Relaxed crystal structures

Bi2O2(SO3) (P1), relaxed in r2SCANh:
{"group": "P1", "cell": {"a": 4.152, "b": 4.246, "c": 6.939, "alpha": 105.45, "beta": 99.86, "gamma": 92.21}, "sites": [["Bi", "1a", 0, 0, 0], ["Bi", "1a", 0.4474, 0.3038, 0.6464], ["S", "1a", 0.777, 0.5705, 0.3534], ["O", "1a", 0.1406, 0.5206, 0.3821], ["O", "1a", 0.5306, 0.8189, 0.8097], ["O", "1a", 0.6512, 0.3739, 0.1286], ["O", "1a", 0.7522, 0.9202, 0.3535], ["O", "1a", 1.0071, 0.3251, 0.8102]]}

BeSO4 (I-4), relaxed in r2SCANh:
{"group": "I-4", "cell": {"a": 4.492, "c": 6.899}, "sites": [["Be", "2a", 0, 0, 0], ["S", "2c", 0, 0.5, 0.25], ["O", "8g", 0.1353, 0.2667, 0.1301]]}

ZrOS (P213), relaxed in r2SCANh:
{"group": "P2_13", "cell": {"a": 5.713}, "sites": [["Zr", "4a", 0.3216, 0.3216, 0.3216], ["O", "4a", 0.9046, 0.9046, 0.9046], ["S", "4a", 0.5822, 0.5822, 0.5822]]}

Tb4O4S3 (Amm2), relaxed in r2SCANh:
{"group": "Amm2", "cell": {"a": 8.154, "b": 3.788, "c": 12.132}, "sites": [["Tb", "2a", 0, 0, 0], ["Tb", "2b", 0.5, 0, 0.0178], ["Tb", "4c", 0.2353, 0, 0.6879], ["O", "2a", 0, 0, 0.5926], ["O", "2b", 0.5, 0, 0.6201], ["O", "4c", 0.2445, 0, 0.0866], ["S", "2a", 0, 0, 0.3169], ["S", "4c", 0.369, 0, 0.353]]}

HfOS (P213), relaxed in r2SCANh:
{"group": "P2_13", "cell": {"a": 5.675}, "sites": [["Hf", "4a", 0.3203, 0.3203, 0.3203], ["O", "4a", 0.9044, 0.9044, 0.9044], ["S", "4a", 0.5814, 0.5814, 0.5814]]}

HgSO4 (Pmn21), relaxed in r2SCANh:
{"group": "Pmn2_1", "cell": {"a": 6.613, "b": 4.783, "c": 4.834}, "sites": [["Hg", "2a", 0, 0.1724, 0], ["S", "2a", 0, 0.6756, 0.4884], ["O", "2a", 0, 0.3729, 0.4329], ["O", "2a", 0, 0.713, 0.7901], ["O", "4b", 0.1774, 0.8123, 0.3574]]}
